Relaxed structures: I4/mmm ZrAl3(001) on F-43m CdS(110)

3 cells of ZrAl3(001) on 2 of CdS(110), with [010] along [1-10]; the film is strained by +3.8% and −2.1% in the plane and −0.2% along its normal. The learned potential PET-MAD placed the film on the substrate, for up to three pairs of terminations. DFT then relaxed up to 6 Å on each side of the interface, with the rest of the substrate held and the rest of the film rigid, and the same atoms of each slab alone.

The interface (36 Al, 22 Cd, 22 S and 12 Zr atoms), relaxed in r2SCAN+rVV10:
92
Lattice="4.1451 0 0 0 11.7241 0 0 0 51.2" pbc="T T F"
S 2.08 1.59 6.594
S 2.08 7.452 6.594
Cd 0.007 0.443 7.243
Cd 0.007 6.305 7.243
Cd 2.078 2.964 8.691
Cd 2.078 8.827 8.691
S 0.005 4.418 8.86
S 0.005 10.28 8.86
S 2.076 1.511 10.831
S 2.076 7.373 10.831
Cd 0.003 0.048 10.925
Cd 0.003 5.91 10.925
Cd 2.072 2.931 12.936
S 0 4.396 12.936
Cd 2.072 8.793 12.936
S 0 10.258 12.936
Cd 0 0 15.008
S 2.072 1.466 15.008
Cd 0 5.862 15.008
S 2.072 7.327 15.008
Cd 2.072 2.931 17.081
S 0 4.396 17.081
Cd 2.072 8.793 17.081
S 0 10.258 17.081
Cd 0 0 19.153
S 2.072 1.466 19.153
Cd 0 5.862 19.153
S 2.072 7.327 19.153
Cd 2.072 2.931 21.226
S 0 4.396 21.226
Cd 2.072 8.793 21.226
S 0 10.258 21.226
Cd 4.136 0.072 23.232
S 2.057 7.255 23.234
S 2.064 1.498 23.334
Cd 4.128 5.793 23.353
Cd 2.071 8.839 25.2
S 4.143 10.292 25.273
S 4.116 4.265 25.388
Cd 2.048 2.805 25.519
S 2.055 7.219 27.119
Cd 4.131 5.684 27.468
Cd 4.064 11.083 27.629
S 1.799 1.687 27.84
Zr 2.036 7.489 29.652
Al 4.127 1.656 29.808
Zr 2.046 3.53 29.775
Al 4.115 9.437 29.83
Zr 2.058 11.463 29.827
Al 4.113 5.491 30.082
Al 2.043 1.627 31.845
Al 4.112 7.519 31.844
Al 2.041 9.417 31.813
Al 4.126 11.376 31.847
Al 4.122 3.535 31.865
Al 2.04 5.538 31.856
Zr 2.044 3.572 33.875
Zr 2.043 7.479 33.876
Zr 2.047 11.372 33.856
Al 4.12 1.606 34.034
Al 4.115 5.523 34.011
Al 4.118 9.431 34.008
Al 2.044 1.611 36.133
Al 4.116 3.566 36.111
Al 2.044 5.519 36.133
Al 4.116 7.474 36.111
Al 2.044 9.427 36.133
Al 4.116 11.382 36.111
Al 2.043 3.565 38.259
Al 2.043 7.473 38.259
Al 2.043 11.381 38.259
Zr 4.115 1.611 38.375
Zr 4.115 5.519 38.375
Zr 4.115 9.427 38.375
Al 2.039 1.611 40.382
Al 4.112 3.565 40.388
Al 2.039 5.519 40.382
Al 4.112 7.473 40.388
Al 2.039 9.427 40.382
Al 4.112 11.381 40.388
Zr 4.111 1.611 42.41
Zr 4.111 5.519 42.41
Zr 4.111 9.427 42.41
Al 2.038 3.566 42.502
Al 2.038 7.474 42.502
Al 2.038 11.382 42.502
Al 2.038 1.61 44.595
Al 4.117 3.565 44.613
Al 2.038 5.518 44.595
Al 4.117 7.473 44.613
Al 2.038 9.426 44.595
Al 4.117 11.381 44.613

The strained slab of I4/mmm ZrAl3(001) alone (36 Al and 12 Zr atoms), relaxed in r2SCAN+rVV10:
48
Lattice="4.1451 0 0 0 11.7241 0 0 0 28" pbc="T T F"
Al 4.111 1.597 6.514
Al 4.111 5.505 6.514
Al 4.111 9.413 6.514
Zr 2.038 3.551 6.704
Zr 2.038 7.459 6.704
Zr 2.038 11.367 6.704
Al 4.111 3.551 8.649
Al 4.111 7.459 8.649
Al 4.111 11.367 8.649
Al 2.038 1.597 8.664
Al 2.038 5.505 8.664
Al 2.038 9.413 8.664
Zr 2.037 3.551 10.691
Zr 2.037 7.459 10.691
Zr 2.037 11.367 10.691
Al 4.11 1.597 10.827
Al 4.11 5.505 10.827
Al 4.11 9.413 10.827
Al 4.11 3.551 12.94
Al 4.11 7.459 12.94
Al 4.11 11.367 12.94
Al 2.038 1.597 12.962
Al 2.038 5.505 12.962
Al 2.038 9.413 12.962
Al 2.037 3.551 15.088
Al 2.037 7.459 15.088
Al 2.037 11.367 15.088
Zr 4.109 1.597 15.204
Zr 4.109 5.505 15.204
Zr 4.109 9.413 15.204
Al 2.033 1.596 17.21
Al 4.106 3.55 17.217
Al 2.033 5.505 17.21
Al 4.106 7.458 17.217
Al 2.033 9.412 17.21
Al 4.106 11.367 17.217
Zr 4.105 1.597 19.238
Zr 4.105 5.505 19.238
Zr 4.105 9.413 19.238
Al 2.031 3.551 19.331
Al 2.031 7.46 19.331
Al 2.031 11.368 19.331
Al 2.032 1.595 21.424
Al 4.111 3.55 21.441
Al 2.032 5.503 21.424
Al 4.111 7.458 21.441
Al 2.032 9.411 21.424
Al 4.111 11.366 21.441

The interface (36 Al, 22 Cd, 22 S and 12 Zr atoms), relaxed in r2SCAN+rVV10:
92
Lattice="4.1451 0 0 0 11.7241 0 0 0 51.2" pbc="T T F"
S 2.08 1.59 6.633
S 2.08 7.452 6.633
Cd 0.007 0.443 7.281
Cd 0.007 6.305 7.281
Cd 2.078 2.964 8.73
Cd 2.078 8.827 8.73
S 0.005 4.418 8.899
S 0.005 10.28 8.899
S 2.076 1.511 10.87
S 2.076 7.373 10.87
Cd 0.003 0.048 10.964
Cd 0.003 5.91 10.964
Cd 2.072 2.931 12.974
S 0 4.396 12.974
Cd 2.072 8.793 12.974
S 0 10.258 12.974
Cd 0 0 15.047
S 2.072 1.466 15.047
Cd 0 5.862 15.047
S 2.072 7.327 15.047
Cd 2.072 2.931 17.119
S 0 4.396 17.119
Cd 2.072 8.793 17.119
S 0 10.258 17.119
Cd 0 0 19.192
S 2.072 1.466 19.192
Cd 0 5.862 19.192
S 2.072 7.327 19.192
Cd 2.072 2.931 21.265
S 0 4.396 21.265
Cd 2.072 8.793 21.265
S 0 10.258 21.265
Cd 4.094 5.998 23.24
S 2.012 1.419 23.29
Cd 4.088 11.691 23.337
S 2.025 7.428 23.413
Cd 1.76 3.108 25.134
S 3.882 4.564 25.292
S 0.092 10.184 25.366
Cd 2.166 8.755 25.605
S 2.49 1.749 27.212
Cd 0.292 11.709 27.342
Cd 3.122 4.366 27.745
S 2.454 8.112 28.217
Al 2.803 1.997 29.598
Al 0.847 4.18 29.67
Al 0.778 0.035 29.841
Al 2.846 6.106 29.825
Al 2.835 10.023 29.794
Al 0.778 8.054 29.902
Zr 0.76 2.147 31.748
Al 2.837 4.097 31.831
Al 2.828 0.177 31.876
Zr 0.759 6.06 31.866
Al 2.813 8.021 31.933
Zr 0.744 9.937 31.955
Al 0.745 0.217 33.933
Al 2.825 2.15 33.911
Al 0.749 4.083 33.915
Al 2.82 6.029 33.958
Al 0.754 7.996 33.964
Al 2.816 9.976 33.986
Zr 0.746 2.146 35.964
Zr 0.746 6.053 35.964
Zr 0.746 9.961 35.964
Al 2.819 0.192 36.079
Al 2.819 4.1 36.079
Al 2.819 8.008 36.079
Al 0.747 0.192 38.229
Al 2.819 2.147 38.207
Al 0.747 4.1 38.229
Al 2.819 6.055 38.207
Al 0.747 8.008 38.229
Al 2.819 9.963 38.207
Al 0.749 2.145 40.312
Al 0.749 6.053 40.312
Al 0.749 9.961 40.312
Zr 2.822 0.19 40.469
Zr 2.822 4.098 40.469
Zr 2.822 8.006 40.469
Al 0.747 0.194 42.489
Al 2.821 2.146 42.479
Al 0.747 4.102 42.489
Al 2.821 6.054 42.479
Al 0.747 8.01 42.489
Al 2.821 9.962 42.479
Zr 2.816 0.19 44.436
Zr 2.816 4.098 44.436
Zr 2.816 8.006 44.436
Al 0.742 2.148 44.616
Al 0.742 6.056 44.616
Al 0.742 9.964 44.616

The strained slab of I4/mmm ZrAl3(001) alone (36 Al and 12 Zr atoms), relaxed in r2SCAN+rVV10:
48
Lattice="4.1451 0 0 0 11.7241 0 0 0 28" pbc="T T F"
Al 0.751 0.224 6.601
Al 2.824 2.178 6.601
Al 0.751 4.132 6.601
Al 2.824 6.086 6.601
Al 0.751 8.04 6.601
Al 2.824 9.994 6.601
Al 2.824 0.224 8.7
Zr 0.751 2.178 8.7
Al 2.824 4.132 8.7
Zr 0.751 6.086 8.7
Al 2.824 8.04 8.7
Zr 0.751 9.994 8.7
Al 0.751 0.224 10.768
Al 2.824 2.178 10.78
Al 0.751 4.132 10.768
Al 2.824 6.086 10.78
Al 0.751 8.04 10.768
Al 2.824 9.994 10.78
Zr 0.751 2.178 12.793
Zr 0.751 6.086 12.793
Zr 0.751 9.994 12.793
Al 2.824 0.224 12.908
Al 2.824 4.132 12.908
Al 2.824 8.04 12.908
Al 2.824 2.179 15.036
Al 2.824 6.087 15.036
Al 2.824 9.995 15.036
Al 0.752 0.225 15.058
Al 0.752 4.133 15.058
Al 0.752 8.04 15.058
Al 0.754 2.177 17.142
Al 0.754 6.085 17.142
Al 0.754 9.993 17.142
Zr 2.827 0.222 17.299
Zr 2.827 4.13 17.299
Zr 2.827 8.038 17.299
Al 0.752 0.227 19.318
Al 2.826 2.178 19.308
Al 0.752 4.135 19.318
Al 2.826 6.086 19.308
Al 0.752 8.043 19.318
Al 2.826 9.994 19.308
Zr 2.821 0.222 21.265
Zr 2.821 4.131 21.265
Zr 2.821 8.039 21.265
Al 0.747 2.18 21.445
Al 0.747 6.088 21.445
Al 0.747 9.996 21.445
